Relaxed structures: P4/nmm SnO(001) on I4/mmm Li2CN2(101)

5 cells of SnO(001) on 4 of Li2CN2(101), with [100] along [010]; the film is strained by −0.4% and −4.3% in the plane and +2.0% along its normal. The learned potential PET-MAD placed the film on the substrate, for up to three pairs of terminations. DFT then relaxed up to 6 Å on each side of the interface, with the rest of the substrate held and the rest of the film rigid, and the same atoms of each slab alone.

The interface (24 C, 48 Li, 48 N, 50 O and 50 Sn atoms), relaxed in r2SCAN+rVV10:
220
Lattice="3.6352 0 0 0 18.9072 0 0 0 57.6" pbc="T T F"
Li 1.818 4.276 7.119
Li 0 9.003 7.119
Li 1.818 13.73 7.119
Li 0 18.457 7.119
N 0.003 3.525 7.41
N 1.82 8.252 7.41
N 0.003 12.978 7.41
N 1.82 17.705 7.41
C 0.001 2.38 7.837
C 1.819 7.107 7.837
C 0.001 11.834 7.837
C 1.819 16.561 7.837
N 0 1.228 8.271
N 1.818 5.955 8.271
N 0 10.682 8.271
N 1.818 15.409 8.271
Li 1.819 0.399 8.672
Li 0.001 5.126 8.672
Li 1.819 9.853 8.672
Li 0.001 14.58 8.672
Li 3.632 1.141 10.333
Li 1.815 5.868 10.333
Li 3.632 10.595 10.333
Li 1.815 15.321 10.333
N 1.816 0.27 10.724
N 3.634 4.996 10.724
N 1.816 9.723 10.724
N 3.634 14.45 10.724
C 3.634 3.862 11.185
C 1.817 8.589 11.185
C 3.634 13.316 11.185
C 1.817 18.043 11.185
N 0 2.727 11.646
N 1.818 7.453 11.646
N 0 12.18 11.646
N 1.818 16.907 11.646
Li 1.818 1.848 12.012
Li 0 6.575 12.012
Li 1.818 11.302 12.012
Li 0 16.029 12.012
Li 0 2.547 13.69
Li 1.818 7.274 13.69
Li 0 12.001 13.69
Li 1.818 16.727 13.69
N 1.818 1.669 14.055
N 0 6.396 14.055
N 1.818 11.123 14.055
N 0 15.849 14.055
C 1.818 0.533 14.528
C 0 5.26 14.528
C 1.818 9.987 14.528
C 0 14.714 14.528
N 0 4.124 15.002
N 1.818 8.851 15.002
N 0 13.578 15.002
N 1.818 18.305 15.002
Li 1.818 3.246 15.367
Li 0 7.973 15.367
Li 1.818 12.7 15.367
Li 0 17.427 15.367
Li 0 3.945 17.045
Li 1.818 8.672 17.045
Li 0 13.399 17.045
Li 1.818 18.125 17.045
N 1.818 3.067 17.411
N 0 7.794 17.411
N 1.818 12.52 17.411
N 0 17.247 17.411
C 1.818 1.931 17.884
C 0 6.658 17.884
C 1.818 11.385 17.884
C 0 16.111 17.884
N 1.818 0.795 18.357
N 0 5.522 18.357
N 1.818 10.249 18.357
N 0 14.976 18.357
Li 1.818 4.644 18.723
Li 0 9.371 18.723
Li 1.818 14.098 18.723
Li 0 18.824 18.723
Li 1.818 0.616 20.401
Li 0 5.343 20.401
Li 1.818 10.07 20.401
Li 0 14.796 20.401
N 1.826 4.463 20.778
N 3.629 9.197 20.776
N 1.823 13.936 20.767
N 3.629 18.656 20.769
C 1.808 3.326 21.241
C 0.017 8.058 21.235
C 1.804 12.796 21.225
C 0.009 17.518 21.232
N 1.789 2.188 21.703
N 0.041 6.919 21.694
N 1.786 11.659 21.684
N 0.025 16.382 21.696
Li 3.606 1.325 22.085
Li 1.859 6.056 22.088
Li 3.604 10.798 22.076
Li 1.842 15.519 22.075
Li 1.76 2.017 23.746
Li 0.081 6.798 23.748
Li 1.758 11.57 23.746
Li 0.048 16.243 23.747
N 3.57 10.75 24.136
N 1.869 15.42 24.13
N 3.574 1.193 24.168
N 1.904 5.977 24.178
C 1.807 4.805 24.546
C 0.037 9.585 24.525
C 0.016 0.047 24.609
C 1.788 14.28 24.589
N 1.714 3.639 24.904
N 0.136 8.428 24.906
N 1.712 13.145 25.041
N 0.088 17.811 25.044
Li 3.545 2.912 25.256
Li 1.939 7.683 25.275
Li 3.539 12.368 25.333
Li 1.897 17.045 25.325
Sn 2.765 15.531 28.209
Sn 2.764 0.461 28.276
Sn 2.778 11.695 28.284
Sn 2.783 4.202 28.394
Sn 2.752 7.92 28.39
O 2.77 13.628 29.348
O 0.946 15.525 29.428
O 2.766 17.429 29.356
O 0.947 0.418 29.509
O 2.771 2.305 29.513
O 2.767 9.838 29.473
O 0.962 11.728 29.497
O 0.962 4.189 29.62
O 2.768 6.069 29.571
O 0.936 7.951 29.606
Sn 0.953 13.65 30.586
Sn 0.948 17.416 30.589
Sn 0.954 2.273 30.718
Sn 0.949 9.863 30.696
Sn 0.95 6.064 30.774
Sn 2.769 0.401 33.203
Sn 2.769 4.182 33.203
Sn 2.769 7.964 33.203
Sn 2.769 11.745 33.203
Sn 2.769 15.526 33.203
O 2.769 2.291 34.347
O 2.769 6.073 34.347
O 2.769 9.854 34.347
O 2.769 13.636 34.347
O 2.769 17.417 34.347
O 0.952 0.4 34.419
O 0.952 4.182 34.419
O 0.952 7.963 34.419
O 0.952 11.745 34.419
O 0.952 15.526 34.419
Sn 0.952 2.29 35.564
Sn 0.952 6.072 35.564
Sn 0.952 9.853 35.564
Sn 0.952 13.635 35.564
Sn 0.952 17.416 35.564
Sn 2.769 0.401 38.071
Sn 2.769 4.182 38.071
Sn 2.769 7.964 38.071
Sn 2.769 11.745 38.071
Sn 2.769 15.526 38.071
O 2.769 2.291 39.215
O 2.769 6.073 39.215
O 2.769 9.854 39.215
O 2.769 13.636 39.215
O 2.769 17.417 39.215
O 0.952 0.4 39.287
O 0.952 4.182 39.287
O 0.952 7.963 39.287
O 0.952 11.745 39.287
O 0.952 15.526 39.287
Sn 0.952 2.29 40.432
Sn 0.952 6.072 40.432
Sn 0.952 9.853 40.432
Sn 0.952 13.635 40.432
Sn 0.952 17.416 40.432
Sn 2.769 0.401 42.94
Sn 2.769 4.182 42.94
Sn 2.769 7.964 42.94
Sn 2.769 11.745 42.94
Sn 2.769 15.526 42.94
O 2.769 2.291 44.083
O 2.769 6.073 44.083
O 2.769 9.854 44.083
O 2.769 13.636 44.083
O 2.769 17.417 44.083
O 0.952 0.4 44.155
O 0.952 4.182 44.155
O 0.952 7.963 44.155
O 0.952 11.745 44.155
O 0.952 15.526 44.155
Sn 0.952 2.29 45.3
Sn 0.952 6.072 45.3
Sn 0.952 9.853 45.3
Sn 0.952 13.635 45.3
Sn 0.952 17.416 45.3
Sn 2.764 0.404 47.925
Sn 2.764 4.186 47.925
Sn 2.764 7.967 47.925
Sn 2.764 11.748 47.925
Sn 2.764 15.53 47.925
O 0.946 0.404 49.144
O 2.763 2.295 49.064
O 0.946 4.186 49.144
O 2.763 6.076 49.064
O 0.946 7.967 49.144
O 2.763 9.858 49.064
O 0.946 11.748 49.144
O 2.763 13.639 49.064
O 0.946 15.53 49.144
O 2.763 17.421 49.064
Sn 0.946 2.293 50.297
Sn 0.946 6.075 50.297
Sn 0.946 9.856 50.297
Sn 0.946 13.638 50.297
Sn 0.946 17.419 50.297

The strained slab of P4/nmm SnO(001) alone (50 O and 50 Sn atoms), relaxed in r2SCAN+rVV10:
100
Lattice="3.6352 0 0 0 18.9072 0 0 0 35.84" pbc="T T F"
Sn 2.774 0.404 6.92
Sn 2.775 4.186 6.92
Sn 2.777 7.967 6.92
Sn 2.775 11.748 6.92
Sn 2.775 15.529 6.921
O 0.956 0.404 8.147
O 2.776 2.295 8.064
O 0.958 4.186 8.146
O 2.776 6.076 8.065
O 0.96 7.967 8.146
O 2.776 9.857 8.065
O 0.958 11.748 8.146
O 2.775 13.638 8.065
O 0.957 15.529 8.146
O 2.775 17.42 8.064
Sn 0.958 2.295 9.287
Sn 0.959 6.076 9.287
Sn 0.958 9.857 9.287
Sn 0.957 13.638 9.287
Sn 0.957 17.42 9.287
Sn 2.78 0.401 11.874
Sn 2.78 4.183 11.874
Sn 2.78 7.964 11.874
Sn 2.78 11.746 11.874
Sn 2.78 15.527 11.874
O 2.78 2.292 13.018
O 2.78 6.073 13.018
O 2.78 9.855 13.018
O 2.78 13.636 13.018
O 2.78 17.418 13.018
O 0.962 0.401 13.09
O 0.962 4.183 13.09
O 0.962 7.964 13.09
O 0.962 11.745 13.09
O 0.962 15.527 13.09
Sn 0.962 2.291 14.235
Sn 0.962 6.073 14.235
Sn 0.962 9.854 14.235
Sn 0.962 13.635 14.235
Sn 0.962 17.417 14.235
Sn 2.78 0.401 16.743
Sn 2.78 4.183 16.743
Sn 2.78 7.964 16.743
Sn 2.78 11.746 16.743
Sn 2.78 15.527 16.743
O 2.78 2.292 17.886
O 2.78 6.073 17.886
O 2.78 9.855 17.886
O 2.78 13.636 17.886
O 2.78 17.418 17.886
O 0.962 0.401 17.958
O 0.962 4.183 17.958
O 0.962 7.964 17.958
O 0.962 11.745 17.958
O 0.962 15.527 17.958
Sn 0.962 2.291 19.104
Sn 0.962 6.073 19.104
Sn 0.962 9.854 19.104
Sn 0.962 13.635 19.104
Sn 0.962 17.417 19.104
Sn 2.78 0.401 21.611
Sn 2.78 4.183 21.611
Sn 2.78 7.964 21.611
Sn 2.78 11.746 21.611
Sn 2.78 15.527 21.611
O 0.962 0.401 22.826
O 2.78 2.292 22.754
O 0.962 4.183 22.826
O 2.78 6.073 22.754
O 0.962 7.964 22.826
O 2.78 9.855 22.754
O 0.962 11.745 22.826
O 2.78 13.636 22.754
O 0.962 15.527 22.826
O 2.78 17.418 22.754
Sn 0.962 2.291 23.972
Sn 0.962 6.073 23.972
Sn 0.962 9.854 23.972
Sn 0.962 13.635 23.972
Sn 0.962 17.417 23.972
Sn 2.775 0.405 26.596
Sn 2.775 4.186 26.596
Sn 2.775 7.968 26.596
Sn 2.775 11.749 26.596
Sn 2.775 15.53 26.596
O 2.773 2.296 27.735
O 2.773 6.077 27.735
O 2.773 9.858 27.735
O 2.773 13.64 27.735
O 2.773 17.421 27.735
O 0.956 0.405 27.815
O 0.956 4.186 27.815
O 0.956 7.968 27.815
O 0.956 11.749 27.815
O 0.956 15.531 27.815
Sn 0.956 2.294 28.968
Sn 0.956 6.076 28.968
Sn 0.956 9.857 28.968
Sn 0.956 13.639 28.968
Sn 0.956 17.42 28.968
